Relaxed crystal structures

Zr2TiS6 (P-31m), relaxed in r2SCAN+rVV10:
{"group": "P-31m", "cell": {"a": 6.223, "c": 5.82}, "sites": [["Ti", "1a", 0, 0, 0], ["Zr", "2c", "1/3", "2/3", 0], ["S", "6k", 0.3198, 0, 0.2454]]}

Zr3N2Se2Br2 (P-3m1), relaxed in r2SCAN+rVV10:
{"group": "P-3m1", "cell": {"a": 3.687, "c": 16.183}, "sites": [["Zr", "1a", 0, 0, 0], ["Se", "2d", "1/3", "2/3", 0.0997], ["Br", "2c", 0, 0, 0.2996], ["Zr", "2d", "1/3", "2/3", 0.4208], ["N", "2d", "1/3", "2/3", 0.553]]}

Zr3N2Se2Br2 (R-3m), relaxed in r2SCAN+rVV10:
{"group": "R-3m", "cell": {"a": 3.687, "c": 48.095}, "sites": [["Zr", "3a", 0, 0, 0], ["Se", "6c", 0, 0, 0.2998], ["Br", "6c", 0, 0, 0.4326], ["Zr", "6c", 0, 0, 0.14], ["N", "6c", 0, 0, 0.1845]]}

Zr3N2Se2Br2 (C2/m), relaxed in r2SCAN+rVV10:
{"group": "C2/m", "cell": {"a": 19.452, "b": 3.613, "c": 6.16, "beta": 85.13}, "sites": [["Zr", "2a", 0, 0, 0], ["Zr", "4i", 0.6862, 0, 0.0284], ["Se", "4i", 0.5516, 0, 0.2511], ["Br", "4i", 0.121, 0, 0.7312], ["N", "4i", 0.2191, 0, 0.148]]}
